Relaxed structures from a DFT study of these cases:
- bulk wurtzite Zn0.67Mg0.33O; ordered alloy with zigzag chains of the rarer cation, stress-free
- bulk rock-salt TiN; stress-free
- a shorted capacitor of wurtzite Zn0.67Mg0.33O (0001) between N-ended TiN(111) electrodes; 8 cation planes thick, ordered alloy with zigzag chains of the rarer cation, rock-salt TiN strained to fit the film, abrupt single-domain model

They can include metastable forms, forms that only their symmetry keeps from distorting, and reference structures, such as a clean host or a free molecule. Many lattices were held, and may come from another functional. Learned potentials proposed many of the starting structures, and made any amorphous part.

A periodic stack of film and electrode (8 Mg, 24 N, 24 O, 20 Ti and 16 Zn atoms), relaxed in r2SCAN+rVV10 with its third lattice vector free:
92
Lattice="5.6074 0 0 -2.8037 4.8578 0 0.5242 0.486 35.5918" pbc="T T T"
O 2.79 1.528 1.922
O 0.023 3.202 1.941
O 2.798 4.864 1.935
Zn 1.91 3.196 2.526
Zn 4.652 1.606 2.571
Mg -0.947 4.796 2.561
O 4.662 1.568 4.534
O 1.871 3.196 4.504
O -0.962 4.803 4.52
Zn 2.784 1.568 5.139
Zn -0.001 3.192 5.136
Mg 2.785 4.807 5.154
O 2.799 1.561 7.111
O 0 3.196 7.108
O 2.817 4.807 7.113
Zn 4.674 1.571 7.729
Zn 1.87 3.186 7.733
Mg -0.927 4.806 7.743
O 4.671 1.566 9.7
O 1.867 3.197 9.702
O -0.952 4.809 9.703
Zn 2.799 1.573 10.322
Zn -0.005 3.19 10.325
Mg 2.791 4.81 10.328
O 2.806 1.566 12.291
O 0.003 3.196 12.294
O 2.818 4.808 12.288
Zn 4.678 1.571 12.912
Zn 1.876 3.188 12.917
Mg -0.925 4.811 12.912
O 4.668 1.568 14.883
O 1.867 3.193 14.889
O -0.957 4.811 14.864
Zn 2.793 1.557 15.506
Zn -0.014 3.202 15.498
Mg 2.795 4.813 15.501
O 2.794 1.533 17.475
O -0.01 3.207 17.463
O 2.798 4.806 17.465
Zn 4.664 1.578 18.107
Zn 1.869 3.177 18.055
Mg -0.945 4.791 18.25
N -0.905 2.665 20.039
N 1.911 2.696 20.056
N -2.266 5.123 20.086
N 0.498 5.115 20.055
Ti 4.717 1.055 21.046
Ti 0.502 3.494 21.029
Ti 3.317 3.496 21.045
Ti 1.919 1.078 21.078
N 0.511 1.879 22.444
N 3.319 1.879 22.445
N -0.887 4.302 22.445
N 1.913 4.304 22.444
Ti -0.884 2.687 23.706
Ti 1.92 2.689 23.705
Ti -2.286 5.115 23.706
Ti 0.519 5.115 23.708
N 1.916 1.068 24.959
N 4.719 1.068 24.957
N 0.514 3.495 24.962
N 3.319 3.496 24.958
Ti 0.507 1.875 26.221
Ti 3.313 1.876 26.235
Ti -0.893 4.307 26.221
Ti 1.915 4.307 26.214
N -0.89 2.687 27.504
N 1.924 2.682 27.496
N -2.289 5.114 27.497
N 0.52 5.124 27.495
Ti 0.536 3.511 28.717
Ti 4.744 1.045 28.788
Ti 1.909 1.057 28.798
Ti 3.327 3.516 28.786
N 0.555 1.91 29.997
N 3.299 1.861 29.975
N -0.872 4.294 30.024
N 1.883 4.333 30.062
Ti 4.751 2.651 31.088
Ti 1.869 2.833 31.308
Ti 0.304 5.211 31.464
N 1.328 0.582 32.303
N 0.422 3.452 32.441
N 3.409 2.372 32.509
N 3.041 5.249 32.711
Ti -1.229 3.627 33.636
O 5.088 2.262 34.915
O 2.59 3.69 35.049
O -0.54 5.125 34.955
Zn 3.193 1.904 35.537
Mg 6.012 0.604 35.574
Zn 0.733 3.7 35.581
